Relaxed surfaces of AlNO4 (P21)

Miller indices refer to the conventional cell with roughly a = 13.4 Å, b = 3.5 Å, c = 13.4 Å, beta = 119.2°. A slab's termination, or an adsorbate's site, needn't be the most stable one. Unless it was free, the lattice is the bulk crystal's, which may come from another functional.

A (10-1) slab (6 Al, 6 N and 24 O atoms), relaxed in r2SCAN with the first 18 atoms held:
36
Lattice="3.5264 0 0 0 13.5244 0 0 0 27.7465" pbc="T T F"
O 3.435 3.292 11.349
Al 1.675 3.467 11.566
O 1.245 0.748 11.796
O 1.725 5.282 12.099
N 1.221 1.193 12.916
O 1.638 2.375 13.175
N 1.288 5.79 13.18
O 1.242 6.984 13.343
O 0.752 0.514 13.886
O 0.927 4.974 14.098
O 2.617 11.107 14.686
O 2.655 9.072 15.427
N 2.599 10.328 15.61
Al 0.795 0.903 15.733
O 0.768 2.842 15.764
Al 0.877 5.859 15.828
O 2.644 6.146 15.768
O 2.557 0.815 16.031
O 3.411 1.053 6.737
O 3.432 3.086 7.573
N 3.424 1.794 7.662
O 3.431 1.405 8.911
Al 3.437 3.207 9.502
O 1.673 3.607 9.708
O 0.796 12.759 16.53
Al 2.642 7.737 16.615
O 2.528 10.689 16.819
O 0.88 7.468 16.921
N 0.836 3.259 16.966
Al 2.563 12.719 16.994
O 0.888 4.54 17.126
O 0.86 2.52 17.909
O 2.502 13.131 18.74
O 0.152 11.326 19.147
N 3.18 12.354 19.612
O 3.232 12.725 20.749

A (30-1) slab (18 Al, 18 N and 72 O atoms), relaxed in r2SCAN with the first 38 atoms held:
108
Lattice="3.5264 0 0 0 35.577 0 0 0 27.0285" pbc="T T F"
O 2.644 22.111 11.341
O 0.881 23.769 11.306
Al 0.877 21.931 11.573
O 2.617 2.249 11.684
O 1.245 15.426 11.813
O 1.638 17.558 11.809
O 2.691 25.742 11.819
O 0.794 4.719 12.033
Al 2.558 4.845 12.317
N 1.221 16.49 12.378
Al 3.438 28.531 12.771
O 1.672 28.805 12.823
N 2.599 2.255 12.892
N 3.051 25.715 13.047
O 1.242 33.816 13.332
O 2.531 3.348 13.549
O 2.515 6.338 13.472
O 0.768 19.592 13.479
O 0.892 21.76 13.462
O 3.488 26.803 13.541
O 1.725 31.713 13.487
O 2.655 1.179 13.567
O 0.752 16.602 13.556
O 3.005 24.701 13.696
N 1.288 32.801 13.981
N 0.836 20.684 14.136
O 3.435 29.712 14.205
Al 1.675 29.985 14.257
N 2.985 6.449 14.651
Al 0.795 18.095 14.712
O 2.557 18.221 14.995
O 3.401 5.381 15.22
O 3.009 7.514 15.215
O 0.927 32.774 15.209
O 0.854 20.69 15.345
Al 2.64 1.008 15.456
O 0.881 0.829 15.688
O 2.644 34.748 15.722
O 0.782 5.355 6.814
O 3.444 14.316 7.187
O 2.601 25.17 7.3
O 0.694 27.811 7.629
O 0.009 12.251 7.933
N 0.786 5.422 7.999
Al 2.457 27.782 8.009
N 3.481 13.423 8.122
O 1.667 16.156 8.404
Al 3.429 15.71 8.54
N 2.565 25.176 8.505
O 2.546 8.797 8.567
O 0.788 6.561 8.662
O 0.79 4.448 8.816
Al 0.783 8.658 8.906
O 1.302 21.135 8.925
O 1.726 19.025 9.123
O 2.417 29.292 9.141
O 2.674 24.109 9.188
O 2.423 26.266 9.163
O 3.456 13.97 9.305
N 1.308 20.135 9.596
O 3.427 16.978 9.873
Al 1.667 17.299 9.881
N 2.959 29.399 10.287
Al 0.791 5.681 10.428
O 0.769 9.912 10.531
O 2.554 5.673 10.67
O 0.79 7.795 10.658
O 0.921 20.135 10.813
O 3.378 28.322 10.839
O 3.036 30.464 10.848
Al 2.64 23.95 11.078
N 0.764 8.939 11.333
O 0.738 8.981 12.52
O 2.502 13.958 14.508
N 2.527 14.001 15.695
Al 0.877 34.567 15.95
O 2.685 2.804 16.215
O 1.272 28.053 16.181
O 1.615 30.195 16.189
O 2.553 15.144 16.371
O 0.791 17.267 16.358
O 2.532 13.028 16.498
Al 2.554 17.259 16.601
N 1.196 29.117 16.742
Al 3.43 5.64 17.148
O 1.664 5.962 17.155
N 3.071 2.805 17.433
O 1.692 8.97 17.724
O 0.911 34.407 17.841
O 3.489 3.915 17.906
O 0.654 29.225 17.888
O 0.66 32.251 17.865
O 3.066 1.805 18.104
Al 2.546 14.282 18.123
O 2.553 18.491 18.212
O 2.551 16.379 18.367
Al 1.666 7.229 18.488
O 0.782 14.143 18.461
N 0.802 33.341 18.524
O 3.43 6.783 18.625
N 1.718 9.517 18.907
N 2.549 17.518 19.03
Al 0.694 30.735 19.02
O 1.772 10.689 19.095
O 2.457 30.705 19.4
O 0.838 33.347 19.729
O 1.681 8.624 19.841
O 2.545 17.584 20.215

A (100) slab (6 Al, 6 N and 24 O atoms), relaxed in r2SCAN with the first 19 atoms held:
36
Lattice="3.5264 0 0 0 13.3752 0 0 0 27.8882" pbc="T T F"
O 0.881 0.778 11.208
O 2.644 12.598 11.784
O 0.927 10.565 11.946
O 3.435 7.342 12.001
Al 1.675 7.618 11.96
Al 0.877 12.504 12.062
N 3.051 3.187 12.215
O 3.488 4.377 12.326
O 3.005 2.441 13.161
O 1.638 8.45 13.717
O 0.892 12.961 13.902
O 1.245 6.436 14.419
N 1.221 7.627 14.604
O 0.768 10.918 14.629
N 0.836 12.166 14.892
O 0.752 8.119 15.681
O 0.854 12.567 16.032
Al 0.795 9.907 16.284
O 2.557 10.119 16.511
O 1.933 0.915 7.043
N 2.021 1.248 8.188
O 1.556 2.272 8.699
O 2.705 0.436 9.022
O 1.254 10.885 9.822
O 1.736 8.968 10.699
Al 2.635 0.831 10.775
N 1.289 10.177 10.784
O 1.669 6.007 10.877
O 2.715 2.849 11.044
Al 3.429 5.74 11.173
O 0.792 9.683 18.133
Al 2.556 10.093 18.357
O 2.555 11.869 19.018
O 2.555 10.139 20.29
N 2.555 11.433 20.251
O 2.555 12.138 21.204

A (001) slab (6 Al, 6 N and 24 O atoms), relaxed in r2SCAN with the first 19 atoms held:
36
Lattice="3.5264 0 0 0 13.3489 0 0 0 27.9502" pbc="T T F"
O 3.435 4.022 11.153
O 1.672 2.502 11.804
O 3.401 0.464 11.934
O 0.794 10.56 12.028
Al 2.558 10.861 11.954
Al 3.438 2.403 12.065
N 1.221 6.434 12.175
O 0.752 7.614 12.271
O 1.245 5.692 13.124
O 2.531 11.812 13.644
O 3.488 2.859 13.901
O 2.617 9.783 14.399
O 2.691 0.978 14.644
N 2.599 10.974 14.605
N 3.051 2.182 14.886
O 2.655 11.45 15.782
O 3.005 2.644 15.998
Al 2.64 13.28 16.281
O 0.881 0.128 16.498
O 0.936 4.024 7.01
N 1.047 4.397 8.141
O 0.602 5.445 8.621
O 1.735 3.61 8.994
O 2.994 0.786 9.825
Al 1.672 4.069 10.735
O 2.511 12.227 10.716
N 2.985 0.08 10.789
O 2.564 9.274 10.84
O 1.63 6.106 11.025
Al 0.804 8.992 11.144
O 2.644 13.137 18.137
Al 0.88 0.197 18.345
O 0.889 2.001 18.928
N 0.894 1.619 20.178
O 0.883 0.327 20.273
O 0.905 2.364 21.1
